Relaxed structures: Fddd Sc2S3(001) on F-43m LiAlGe(110)

2 cells of Sc2S3(001) on 3 of LiAlGe(110), with [100] along [1-1-2]; the film is strained by −0.7% and −1.3% in the plane and +0.7% along its normal. The learned potential PET-MAD placed the film on the substrate, for up to three pairs of terminations. DFT then relaxed up to 6 Å on each side of the interface, with the rest of the substrate held and the rest of the film rigid, and the same atoms of each slab alone.

The interface (33 Al, 33 Ge, 33 Li, 48 S and 32 Sc atoms), relaxed in r2SCAN+rVV10:
179
Lattice="4.2082 5.9513 0 -8.4164 5.9513 0 0 0 57.6" pbc="T T F"
Li -4.209 5.789 6.872
Li -0.001 5.789 6.872
Li -4.209 11.741 6.872
Ge -6.313 7.388 7.093
Ge -2.105 7.388 7.093
Ge 2.103 7.388 7.093
Al -0.001 2.587 7.652
Al -4.209 8.538 7.652
Al 0 8.538 7.652
Al -6.312 6.014 9.237
Al -2.104 6.014 9.237
Al 2.105 6.014 9.237
Li -2.104 3.006 9.337
Li 2.104 3.006 9.337
Ge -4.208 4.513 9.279
Ge 0.001 4.513 9.279
Li -2.104 8.957 9.337
Ge -4.208 10.464 9.279
Al 0 2.965 11.395
Li -4.208 5.945 11.405
Li 0.001 5.945 11.405
Ge -6.312 7.429 11.422
Ge -2.104 7.429 11.422
Ge 2.104 7.429 11.422
Al -4.208 8.917 11.395
Al 0 8.917 11.395
Li -4.208 11.896 11.405
Li -2.104 2.976 13.505
Li 2.104 2.976 13.505
Ge -4.208 4.463 13.505
Ge 0 4.463 13.505
Al -6.312 5.951 13.505
Al -2.104 5.951 13.505
Al 2.104 5.951 13.505
Li -2.104 8.927 13.505
Ge -4.208 10.415 13.505
Li 0 0 15.609
Ge -2.104 1.488 15.609
Al -4.208 2.976 15.609
Al 0 2.976 15.609
Li -4.208 5.951 15.609
Li 0 5.951 15.609
Ge -6.312 7.439 15.609
Ge -2.104 7.439 15.609
Al -4.208 8.927 15.609
Li -2.104 2.976 17.713
Li 2.104 2.976 17.713
Ge -4.208 4.463 17.713
Ge 0 4.463 17.713
Al -6.312 5.951 17.713
Al -2.104 5.951 17.713
Al 2.104 5.951 17.713
Li -2.104 8.927 17.713
Ge -4.208 10.415 17.713
Li 0 0 19.817
Ge -2.104 1.488 19.817
Al -4.208 2.976 19.817
Al 0 2.976 19.817
Li -4.208 5.951 19.817
Li 0 5.951 19.817
Ge -6.312 7.439 19.817
Ge -2.104 7.439 19.817
Al -4.208 8.927 19.817
Li -2.104 2.976 21.921
Li 2.104 2.976 21.921
Ge -4.208 4.463 21.921
Ge 0 4.463 21.921
Al -6.312 5.951 21.921
Al -2.104 5.951 21.921
Al 2.104 5.951 21.921
Li -2.104 8.927 21.921
Ge -4.208 10.415 21.921
Al -0.013 2.97 24.026
Li 4.19 5.934 24.047
Li -4.222 5.982 23.986
Li -0.025 5.95 24.019
Ge -6.335 7.439 24.003
Ge -2.116 7.441 24.003
Ge 2.089 7.415 24.016
Al -4.22 8.922 24.044
Al -0.017 8.932 24.018
Li -2.122 3.109 25.938
Li -2.138 8.966 26.041
Li 2.03 3.013 26.069
Ge -0.038 4.498 26.147
Ge -4.234 4.603 26.105
Al 2.038 5.907 26.113
Al -6.361 5.989 26.107
Al -2.068 5.999 26.128
Ge -4.237 10.449 26.242
Al -0.038 8.653 27.667
Al -4.186 8.567 27.937
Ge 2.039 7.472 28.013
Al -0.124 2.846 28.083
Ge -6.431 7.448 28.152
Ge -2.054 7.314 28.256
Li -4.23 5.71 28.733
Li 0.091 5.677 28.828
Li -3.766 11.419 29.148
S -0.354 3.667 30.396
S 1.499 6.746 30.703
Sc -6.682 8.153 30.744
Sc -0.627 8.176 30.667
S -2.667 9.735 30.672
S -4.626 6.698 30.865
S 0.532 0.801 32.395
Sc -1.618 2.216 32.425
S -3.708 3.68 32.395
Sc 0.51 5.233 32.407
S 2.638 3.736 32.48
Sc -5.776 5.216 32.481
S -1.589 6.736 32.464
Sc -3.682 8.225 32.549
S -0.507 3.741 34.204
S 1.539 6.701 34.243
Sc 1.55 2.258 34.34
S -4.809 6.732 34.315
Sc -0.514 8.197 34.331
S -2.569 9.687 34.307
Sc -5.797 5.229 36.132
Sc 0.515 5.229 36.132
S -3.743 3.726 36.187
S 2.569 3.726 36.187
S -7.851 6.73 36.188
S -1.538 6.73 36.188
Sc -2.642 5.228 37.945
Sc 3.671 5.228 37.945
Sc 1.565 2.253 38.033
S -0.51 3.783 37.99
S -4.77 6.681 37.99
S 1.542 6.681 37.99
Sc -0.539 8.204 38.033
S -2.614 9.734 37.99
S -3.693 3.795 39.791
S 2.619 3.795 39.791
Sc -5.794 5.229 39.846
Sc 0.518 5.229 39.846
S -7.9 6.659 39.792
S -1.587 6.659 39.792
S -0.537 3.798 41.74
Sc -2.639 5.228 41.684
Sc 3.673 5.228 41.684
S -4.742 6.657 41.739
S 1.57 6.657 41.739
S -2.641 9.75 41.74
S 0.49 0.731 43.54
Sc -1.591 2.253 43.495
S -3.666 3.781 43.544
S 2.646 3.781 43.544
S -1.614 6.682 43.54
Sc -3.696 8.204 43.495
Sc -5.797 5.228 43.586
Sc 0.515 5.228 43.586
S -0.586 3.724 45.342
S -4.694 6.73 45.343
S 1.618 6.73 45.343
S -2.69 9.675 45.342
Sc -2.639 5.229 45.398
Sc 3.673 5.229 45.398
Sc -1.589 2.252 47.17
Sc -3.693 8.203 47.17
S 0.464 0.763 47.277
S -3.639 3.745 47.282
S -1.64 6.714 47.277
S -5.743 9.696 47.282
S -0.525 3.741 49.026
S -4.757 6.72 49.029
S 1.555 6.72 49.029
S -2.629 9.692 49.026
Sc 1.567 2.254 49.124
Sc -0.537 8.205 49.124
Sc -2.641 5.229 49.153
Sc 3.671 5.229 49.153
Sc -1.586 2.253 50.645
Sc -3.69 8.205 50.645
S 0.396 0.864 50.915
S -3.57 3.641 50.915
S -1.708 6.816 50.915
S -5.675 9.592 50.915

The strained slab of Fddd Sc2S3(001) alone (48 S and 32 Sc atoms), relaxed in r2SCAN+rVV10:
80
Lattice="4.2082 5.9513 0 -8.4164 5.9513 0 0 0 33.6" pbc="T T F"
S -0.507 3.65 6.654
S -4.953 6.825 6.651
S 1.361 6.823 6.651
S -2.611 9.601 6.654
Sc 1.478 2.263 6.922
Sc -0.624 8.213 6.921
Sc -1.676 2.262 8.438
Sc -5.885 5.237 8.415
Sc 0.428 5.238 8.416
Sc -3.782 8.211 8.437
S 0.416 0.776 8.539
S -3.767 3.749 8.54
S 2.545 3.749 8.54
S -1.689 6.727 8.538
S -0.57 3.755 10.284
S -4.886 6.722 10.285
S 1.427 6.722 10.285
S -2.674 9.706 10.283
Sc 1.48 2.263 10.395
Sc -0.625 8.214 10.395
S 0.479 0.788 12.223
S -3.829 3.735 12.221
S 2.483 3.735 12.221
Sc -5.883 5.239 12.167
Sc 0.429 5.239 12.167
S -1.625 6.74 12.223
S -0.597 3.792 14.024
Sc -2.728 5.237 13.98
Sc 3.584 5.237 13.98
S -4.856 6.69 14.024
S 1.456 6.69 14.024
S -2.701 9.743 14.024
Sc 1.479 2.262 14.068
Sc -0.625 8.214 14.068
S 0.43 0.717 15.826
S -3.779 3.804 15.825
S 2.533 3.804 15.825
S -1.674 6.668 15.826
Sc -5.881 5.238 15.881
Sc 0.431 5.238 15.881
Sc -2.726 5.237 17.718
Sc 3.587 5.237 17.718
S -0.624 3.808 17.774
S -4.828 6.667 17.774
S 1.484 6.667 17.774
S -2.728 9.759 17.774
Sc -1.678 2.262 19.53
Sc -3.782 8.213 19.53
S 0.403 0.74 19.575
S -3.752 3.79 19.578
S 2.56 3.79 19.578
Sc -5.883 5.237 19.621
Sc 0.429 5.237 19.621
S -1.701 6.691 19.575
S -0.673 3.733 21.377
Sc -2.725 5.238 21.433
Sc 3.587 5.238 21.433
S -4.781 6.739 21.378
S 1.532 6.739 21.378
S -2.777 9.684 21.377
Sc -1.676 2.261 23.205
Sc -3.78 8.212 23.205
S 0.378 0.772 23.312
S -3.726 3.754 23.316
S 2.587 3.754 23.316
S -1.727 6.723 23.312
S -0.612 3.75 25.061
S -4.843 6.73 25.064
S 1.469 6.73 25.064
S -2.716 9.701 25.061
Sc 1.481 2.263 25.159
Sc -2.727 5.238 25.187
Sc 3.585 5.238 25.187
Sc -0.623 8.214 25.159
Sc -1.673 2.263 26.679
Sc -3.777 8.214 26.679
S 0.31 0.874 26.949
S -3.657 3.651 26.949
S -1.794 6.825 26.949
S -5.761 9.602 26.949
